Relaxed surfaces of TlHg3Cd3GeSb3Se12 (R3)

Miller indices refer to the conventional cell with roughly a = 15.7 Å, c = 9.7 Å. A slab's termination, or an adsorbate's site, needn't be the most stable one. Unless it was free, the lattice is the bulk crystal's, which may come from another functional.

A (10-11) slab (6 Cd, 2 Ge, 6 Hg, 6 Sb, 24 Se and 2 Tl atoms), relaxed in r2SCAN+rVV10 with the first 19 atoms held:
46
Lattice="9.6159 0 0 -3.184 9.0735 0 0 0 28.6293" pbc="T T F"
Hg -1.527 7.993 11.232
Se 4.078 2.612 12.748
Se 1.048 4.689 12.75
Ge 4.775 6.736 12.894
Hg 4.912 0.105 13.164
Cd -1.578 4.57 13.173
Sb 1.592 2.228 13.329
Se 7.542 0.093 13.487
Se -2.41 7.048 13.546
Hg 4.864 3.538 15.15
Cd 1.65 5.809 15.084
Se 7.509 3.046 15.292
Se 4.264 6.115 15.3
Se 0.387 8.147 15.261
Tl 6.109 8.618 16.132
Sb 5.107 0.105 17.076
Se 3.628 2.22 17.123
Se 0.893 4.195 17.062
Sb -1.609 4.848 17.086
Se 1.002 1.822 7.024
Se 6.666 3.684 7.275
Se 0.968 7.573 7.373
Cd 8.149 1.599 7.589
Hg -1.416 8.581 7.66
Tl 2.072 3.937 9.042
Sb 4.741 0.227 9.124
Sb -1.494 4.691 9.063
Se 4.086 8.728 9.123
Se 6.755 6.87 9.2
Se 1.047 1.541 10.899
Cd 7.993 1.235 11.143
Se 6.803 3.6 11.063
Se 1.112 7.634 11.099
Se 4.443 6.256 18.806
Se 7.536 3.153 19.019
Hg 4.895 3.652 19.042
Cd 1.837 5.806 18.993
Se 0.492 8.112 18.985
Ge 1.803 2.533 20.416
Cd 5.085 0.396 20.73
Hg -1.33 5.057 20.697
Se 7.537 0.23 21.314
Se 4.003 2.659 21.44
Se 1.214 4.689 21.36
Sb 4.798 6.804 21.381
Se -2.307 7.273 21.352

A (02-21) slab (6 Cd, 2 Ge, 6 Hg, 6 Sb, 24 Se and 2 Tl atoms), relaxed in r2SCAN+rVV10 with the first 17 atoms held:
46
Lattice="11.1219 0 0 -0.0553 11.1218 0 0 0 25.5559" pbc="T T F"
Se 4.376 4.318 11.022
Se 6.798 6.666 10.991
Se 7.4 1.242 11.545
Se 9.943 3.717 11.463
Se 1.21 7.244 11.544
Se 3.799 9.849 11.602
Tl 10.508 0.611 12.091
Cd 5.638 2.774 12.779
Cd 2.76 5.481 12.79
Hg 8.432 5.465 12.761
Hg 5.582 8.224 12.795
Se 7.412 9.85 13.922
Se 3.884 1.149 13.951
Se 1.211 3.661 13.965
Se 9.995 7.263 13.978
Se 4.301 6.706 14.55
Se 6.815 4.328 14.593
Hg 2.869 10.923 8.09
Cd 8.54 10.995 8.209
Se 4.444 1.737 8.314
Se 1.889 4.556 8.254
Se 9.456 6.714 8.26
Se 1.403 8.994 8.29
Se 6.736 9.287 8.315
Se 10.258 1.493 8.914
Ge 8.31 2.922 9.779
Cd 0.026 5.487 9.826
Sb 2.595 2.823 9.905
Sb 3.099 7.868 9.926
Sb 8.566 8.249 9.998
Hg 5.605 11.043 10.119
Hg 0.181 5.544 15.513
Sb 8.303 2.468 15.607
Sb 3.224 2.99 15.601
Cd 5.565 10.968 15.597
Sb 8.152 8.118 15.653
Ge 2.907 8.415 15.707
Se 9.436 9.873 17.043
Cd 0.314 8.44 17.102
Se 6.58 1.682 17.23
Se 4.623 9.137 17.235
Se 2.154 1.31 17.291
Se 9.388 4.262 17.252
Tl 5.524 6.153 17.253
Se 1.904 6.513 17.338
Hg 0.214 2.763 17.488

A (11-20) slab (6 Cd, 2 Ge, 6 Hg, 6 Sb, 24 Se and 2 Tl atoms), relaxed in r2SCAN+rVV10 with the first 18 atoms held:
46
Lattice="9.6159 0 0 3.2479 9.1184 0 0 0 28.6164" pbc="T T F"
Se 0.83 2.088 12.668
Se 10.743 9.047 12.656
Sb 4.759 6.963 12.915
Hg 11.232 4.63 13.074
Cd 8.119 9.104 13.106
Sb 7.96 2.398 13.292
Se 7.261 6.614 13.467
Se 4.261 4.506 13.572
Hg 1.664 1.188 15.045
Hg 11.272 8.041 15.099
Se 4.295 1.462 15.218
Se 9.996 5.674 15.205
Se 4.299 7.703 15.345
Se 9.939 2.483 16.991
Tl 6.045 3.472 17.021
Sb 1.859 4.571 17.011
Ge 7.959 8.847 17.021
Se 7.142 0.448 17.079
Se 6.282 4.971 5.557
Hg 5.212 3.121 6.768
Hg 8.384 5.366 6.768
Se 3.925 1.043 7.226
Se 10.774 5.831 7.232
Se 6.901 7.034 9.059
Sb 5.138 0.011 9.209
Ge 1.673 4.556 9.198
Se 4.067 4.975 9.152
Tl 3.976 7.995 9.555
Se 7.41 3.165 10.885
Cd 8.031 5.748 11.043
Se 10.65 6.148 11.013
Se 3.602 1.07 11.065
Cd 4.756 3.447 11.15
Se 4.162 1.513 18.817
Se 4.334 7.55 18.791
Cd 1.544 1.02 18.861
Se 10.065 5.622 18.961
Cd 11.337 7.985 18.995
Sb 7.972 2.317 20.454
Hg 7.98 8.84 20.546
Cd 1.959 4.246 20.59
Se 4.428 4.418 21.095
Se 7.352 0.017 21.332
Se 0.763 2.018 21.285
Sb 4.694 6.938 21.341
Se 7.235 6.642 21.465

A (11-20) slab (6 Cd, 2 Ge, 6 Hg, 6 Sb, 24 Se and 2 Tl atoms), relaxed in r2SCAN+rVV10 with the first 18 atoms held:
46
Lattice="9.6159 0 0 3.2479 9.1184 0 0 0 28.6164" pbc="T T F"
Se 0.83 2.088 12.668
Se 10.743 9.047 12.656
Sb 4.759 6.963 12.915
Hg 11.232 4.63 13.074
Cd 8.119 9.104 13.106
Sb 7.96 2.398 13.292
Se 7.261 6.614 13.467
Se 4.261 4.506 13.572
Hg 1.664 1.188 15.045
Hg 11.272 8.041 15.099
Se 4.295 1.462 15.218
Se 9.996 5.674 15.205
Se 4.299 7.703 15.345
Se 9.939 2.483 16.991
Tl 6.045 3.472 17.021
Sb 1.859 4.571 17.011
Ge 7.959 8.847 17.021
Se 7.142 0.448 17.079
Se 6.238 4.96 5.566
Hg 5.152 3.109 6.761
Hg 8.357 5.285 6.769
Se 3.862 1.037 7.231
Se 10.76 5.703 7.209
Se 6.902 7.019 9.05
Sb 5.116 0.012 9.194
Ge 1.672 4.524 9.226
Se 4.058 4.966 9.16
Tl 3.991 7.993 9.572
Se 7.409 3.159 10.881
Cd 8.027 5.744 11.045
Se 10.646 6.146 11.005
Se 3.595 1.062 11.064
Cd 4.759 3.439 11.155
Se 4.161 1.513 18.81
Se 4.337 7.556 18.787
Cd 1.543 1.024 18.869
Se 10.071 5.624 18.962
Cd 11.34 7.988 18.998
Sb 7.979 2.325 20.45
Hg 7.989 8.846 20.545
Cd 1.972 4.24 20.583
Se 4.447 4.412 21.059
Se 7.357 0.024 21.33
Se 0.768 2.022 21.291
Sb 4.7 6.932 21.333
Se 7.242 6.646 21.457

A (01-12) slab (9 Cd, 3 Ge, 9 Hg, 9 Sb, 36 Se and 3 Tl atoms), relaxed in r2SCAN+rVV10 with the first 26 atoms held:
69
Lattice="9.6159 0 0 0 15.6897 0 0 0 27.998" pbc="T T F"
Sb 1.575 4.106 11.68
Sb 1.592 11.574 11.674
Se 3.571 7.875 11.759
Se 1.115 1.676 12.42
Se 1.048 13.992 12.41
Tl 9.293 7.845 12.748
Cd 8.038 13.677 12.715
Hg 8.088 1.922 12.758
Ge 4.775 0 13.563
Cd 4.935 3.915 13.82
Se 7.559 4.365 13.764
Sb 5.107 7.855 13.847
Se 7.509 11.294 13.782
Hg 4.864 11.791 13.906
Se 7.206 15.632 14.283
Se 3.663 5.988 14.903
Se 3.628 9.661 14.95
Hg 1.728 1.976 15.023
Cd 1.65 13.788 14.99
Se 4.358 1.803 15.297
Se 4.264 13.944 15.331
Se 0.894 4.353 15.924
Se 0.893 11.399 15.89
Sb 8.024 3.729 16.233
Sb 8.007 11.95 16.239
Se 0.387 0.03 16.318
Se 5.86 15.627 7.35
Se 4.291 6.146 7.661
Se 4.382 10.311 7.692
Cd 1.994 5.557 8.365
Hg 2.354 9.109 8.37
Sb 7.791 15.644 8.833
Ge 7.852 7.879 8.95
Se 0.923 3.347 9.24
Se 1.13 12.005 9.188
Se 0.703 7.607 9.56
Cd 8.284 11.74 9.758
Tl 4.014 15.349 9.8
Hg 8.047 3.898 9.895
Cd 4.736 5.982 10.157
Hg 4.844 9.794 10.155
Se 6.775 13.739 10.397
Se 6.7 1.762 10.466
Se 7.343 6.19 10.767
Se 7.445 9.533 10.82
Se 4.062 3.614 11.324
Se 4.079 12.153 11.417
Se 7.373 6.131 17.04
Se 7.409 9.512 16.971
Hg 4.836 10.219 17.117
Cd 4.808 5.568 17.164
Tl 7.175 0.005 17.516
Ge 1.377 7.786 18.353
Cd 1.423 11.787 18.508
Hg 1.286 3.847 18.589
Sb 1.432 15.687 18.717
Se 4.047 3.834 18.931
Se 4.129 11.717 19.081
Se 3.989 7.708 19.153
Se 9.499 1.861 19.538
Hg 7.855 9.691 19.531
Se 9.581 13.746 19.468
Cd 7.838 5.821 19.585
Se 0.827 9.619 19.943
Se 0.746 6.074 20.038
Sb 4.024 5.564 20.872
Sb 4.074 9.821 20.881
Se 6.399 5.532 21.633
Se 6.465 9.756 21.622

A (3-1-21) slab (9 Cd, 3 Ge, 9 Hg, 9 Sb, 36 Se and 3 Tl atoms), relaxed in r2SCAN+rVV10 with the first 26 atoms held:
69
Lattice="9.6159 0 0 -0.0639 15.7677 0 0 0 27.5914" pbc="T T F"
Se 0.83 4.257 11.318
Se 4.261 1.711 11.737
Se 4.235 13.823 11.789
Hg 1.616 1.85 12.23
Se 3.599 5.956 12.229
Hg 1.593 13.652 12.171
Se 3.507 9.622 12.301
Tl 9.229 8.749 12.767
Se 7.197 15.702 12.876
Cd 4.79 3.821 13.273
Sb 5.043 7.801 13.322
Se 7.479 11.39 13.331
Hg 4.848 11.714 13.345
Se 7.416 4.243 13.394
Sb 4.695 15.674 13.528
Cd 8.055 13.721 14.428
Cd 8.018 1.903 14.501
Se 1.016 1.686 14.806
Se 1.063 13.994 14.79
Ge 1.527 4.087 15.441
Se 3.564 7.743 15.437
Sb 1.528 11.536 15.467
Se 3.958 3.434 15.749
Se 4.014 12.115 15.855
Se 7.483 5.913 16.325
Se 7.445 9.569 16.273
Se 1.276 5.929 6.943
Se 1.135 9.818 7.011
Se 9.41 13.69 7.757
Se -0.003 1.954 7.88
Se 4.349 7.923 8.249
Hg 8.901 5.732 8.371
Hg 8.707 9.829 8.396
Hg 2.135 3.154 8.525
Sb 1.858 7.83 8.613
Cd 1.718 12.12 8.635
Se 4.262 12.345 8.636
Sb 1.244 15.618 8.59
Se 4.573 3.432 8.667
Tl 6.62 14.556 9.531
Cd 4.672 5.706 9.774
Cd 4.543 10.126 9.831
Se 7.37 5.97 10.283
Se 7.205 9.706 10.332
Sb 8.04 3.499 11.004
Ge 7.975 12.053 10.989
Se 0.237 15.608 11.009
Se 0.732 11.323 11.141
Se 6.633 1.89 16.692
Hg 4.864 5.699 16.746
Tl 3.401 0.507 16.796
Hg 4.81 9.7 16.751
Se 6.73 13.866 16.848
Se 0.778 7.631 17.743
Se 1.065 3.271 17.838
Cd 7.975 11.742 17.848
Hg 8.096 3.904 17.94
Se 1.012 12.09 17.959
Sb 7.799 7.767 18.13
Sb 7.512 0.155 18.336
Cd 2.023 5.482 18.691
Cd 1.904 9.771 18.684
Se 4.498 5.441 19.425
Se 4.309 9.212 19.385
Se 5.259 0.569 19.624
Ge 5.298 11.471 19.733
Se 7.471 10.786 20.232
Se 7.651 3.65 20.514
Sb 5.239 3.073 20.577
